Relaxed structures: Fm-3m CsF(100) on Fm-3m SrS(100)

5 cells of CsF(100) on 5 of SrS(100), with [03-1] along [01-3]; the film is strained by +1.2% and +1.2% in the plane and −0.3% along its normal. The learned potential PET-MAD placed the film on the substrate, for up to three pairs of terminations. DFT then relaxed up to 6 Å on each side of the interface, with the rest of the substrate held and the rest of the film rigid, and the same atoms of each slab alone.

The interface (35 Cs, 35 F, 30 S and 30 Sr atoms), relaxed in r2SCAN+rVV10:
130
Lattice="4.2603 8.5205 0 -8.5205 4.2603 0 0 0 50.4" pbc="T T F"
Sr -2.126 2.133 7.04
S -8.517 4.264 6.995
S -4.257 4.264 6.995
S 0.004 4.264 6.995
Sr -6.387 6.393 7.04
Sr -2.126 6.393 7.04
Sr 2.134 6.393 7.04
S -4.257 8.524 6.995
S 0.004 8.524 6.995
Sr -2.126 10.653 7.04
S -2.127 2.134 9.998
Sr -8.516 4.264 9.982
Sr -4.255 4.264 9.982
Sr 0.005 4.264 9.982
S -6.387 6.395 9.998
S -2.127 6.395 9.998
S 2.133 6.395 9.998
Sr -4.255 8.524 9.982
Sr 0.005 8.524 9.982
S -2.127 10.655 9.998
S 0 0 13.005
Sr -2.13 2.13 13.005
S -4.26 4.26 13.005
S 0 4.26 13.005
Sr -6.39 6.39 13.005
Sr -2.13 6.39 13.005
Sr 2.13 6.39 13.005
S -4.26 8.521 13.005
S 0 8.521 13.005
Sr -2.13 10.651 13.005
Sr 0 0 16.017
S -2.13 2.13 16.017
Sr -4.26 4.26 16.017
Sr 0 4.26 16.017
S -6.39 6.39 16.017
S -2.13 6.39 16.017
S 2.13 6.39 16.017
Sr -4.26 8.521 16.017
Sr 0 8.521 16.017
S -2.13 10.651 16.017
Sr -2.128 2.13 19.029
S -4.262 4.272 18.981
Sr -6.407 6.417 19.005
S -4.258 8.519 19.012
Sr -2.108 10.621 19.005
S -4.255 12.765 18.977
S -0.002 4.251 19.067
Sr -2.08 6.391 19.076
Sr 2.084 6.385 19.072
S 0.007 8.526 19.069
Sr -8.501 4.254 21.823
Sr -4.277 4.259 21.833
Sr -4.255 8.519 21.899
S -2.123 2.13 22.023
S -6.359 6.361 22.021
S -2.155 10.672 22.023
S -2.156 6.377 22.141
S 2.164 6.395 22.133
Sr -0.021 4.189 22.245
Sr 0.04 8.583 22.247
F 0.29 9.052 24.649
F -0.213 3.707 24.656
Cs -3.269 3.931 25.357
Cs 3.431 8.846 25.366
Cs 0.087 6.38 25.532
Cs -5.887 7.221 25.463
Cs -2.5 9.801 25.473
F -6.32 4.261 25.672
F -2.988 6.775 25.803
F -5.401 10.259 25.79
F -0.826 0.505 28.349
F -3.263 3.716 28.354
Cs -0.323 3.423 28.459
Cs -6.3 4.244 28.461
F 0.089 6.37 28.513
Cs -2.947 6.796 28.534
F -5.959 7.232 28.51
Cs 0.49 9.32 28.461
F -2.391 9.776 28.517
Cs -5.397 10.206 28.53
Cs -0.767 0.404 31.437
F -0.341 3.386 31.437
Cs -3.323 3.812 31.437
F -6.305 4.238 31.437
Cs 0.085 6.368 31.437
F -2.897 6.794 31.437
Cs -5.879 7.22 31.437
F 0.511 9.35 31.437
Cs -2.471 9.776 31.437
F -5.453 10.202 31.437
F -0.767 0.404 34.404
Cs -0.341 3.386 34.404
F -3.323 3.812 34.404
Cs -6.305 4.238 34.404
F 0.085 6.368 34.404
Cs -2.897 6.794 34.404
F -5.879 7.22 34.404
Cs 0.511 9.35 34.404
F -2.471 9.776 34.404
Cs -5.453 10.202 34.404
Cs -0.767 0.404 37.37
F -0.341 3.386 37.37
Cs -3.323 3.812 37.37
F -6.305 4.238 37.37
Cs 0.085 6.368 37.37
F -2.897 6.794 37.37
Cs -5.879 7.22 37.37
F 0.511 9.35 37.37
Cs -2.471 9.776 37.37
F -5.453 10.202 37.37
Cs -0.332 3.394 40.344
Cs -6.296 4.246 40.344
Cs -2.888 6.802 40.344
Cs 0.52 9.358 40.344
Cs -5.444 10.21 40.344
F -0.774 0.406 40.4
F -3.331 3.814 40.4
F 0.078 6.371 40.4
F -5.887 7.223 40.4
F -2.478 9.779 40.4
F -0.346 3.383 43.233
F -6.31 4.235 43.233
F -2.902 6.792 43.233
F 0.507 9.348 43.233
F -5.458 10.2 43.233
Cs -0.767 0.403 43.334
Cs -3.324 3.811 43.334
Cs 0.085 6.367 43.334
Cs -5.88 7.219 43.334
Cs -2.472 9.776 43.334

The strained slab of Fm-3m CsF(100) alone (35 Cs and 35 F atoms), relaxed in r2SCAN+rVV10:
70
Lattice="4.2603 8.5205 0 -8.5205 4.2603 0 0 0 32" pbc="T T F"
Cs -0.763 0.399 7.055
Cs -3.311 3.802 7.056
Cs 0.094 6.363 7.077
Cs -5.872 7.211 7.066
Cs -2.461 9.772 7.066
F -0.343 3.37 7.164
F -6.302 4.232 7.157
F -2.886 6.788 7.16
F 0.516 9.352 7.164
F -5.46 10.195 7.16
F -0.759 0.393 9.999
F -3.32 3.806 10.002
F 0.091 6.359 10.003
F -5.874 7.213 9.998
F -2.464 9.767 9.999
Cs -0.33 3.372 10.061
Cs -6.29 4.227 10.059
Cs -2.888 6.78 10.067
Cs 0.528 9.339 10.062
Cs -5.43 10.194 10.066
Cs -0.754 0.385 13.048
F -0.328 3.368 13.048
Cs -3.31 3.794 13.048
F -6.292 4.22 13.048
Cs 0.098 6.35 13.048
F -2.884 6.776 13.048
Cs -5.866 7.202 13.048
F 0.524 9.332 13.048
Cs -2.458 9.758 13.048
F -5.44 10.184 13.048
F -0.754 0.385 16.015
Cs -0.328 3.368 16.015
F -3.31 3.794 16.015
Cs -6.292 4.22 16.015
F 0.098 6.35 16.015
Cs -2.884 6.776 16.015
F -5.866 7.202 16.015
Cs 0.524 9.332 16.015
F -2.458 9.758 16.015
Cs -5.44 10.184 16.015
Cs -0.754 0.385 18.982
F -0.328 3.368 18.982
Cs -3.31 3.794 18.982
F -6.292 4.22 18.982
Cs 0.098 6.35 18.982
F -2.884 6.776 18.982
Cs -5.866 7.202 18.982
F 0.524 9.332 18.982
Cs -2.458 9.758 18.982
F -5.44 10.184 18.982
F -0.761 0.388 22.012
Cs -0.319 3.376 21.955
F -3.317 3.796 22.012
Cs -6.283 4.228 21.955
F 0.091 6.352 22.012
Cs -2.875 6.784 21.955
F -5.874 7.204 22.012
Cs 0.534 9.34 21.955
F -2.465 9.761 22.012
Cs -5.431 10.192 21.955
F -0.332 3.365 24.845
F -6.297 4.217 24.845
F -2.888 6.773 24.845
F 0.52 9.329 24.845
F -5.445 10.182 24.845
Cs -0.754 0.385 24.945
Cs -3.311 3.793 24.945
Cs 0.098 6.349 24.945
Cs -5.867 7.201 24.945
Cs -2.459 9.757 24.945
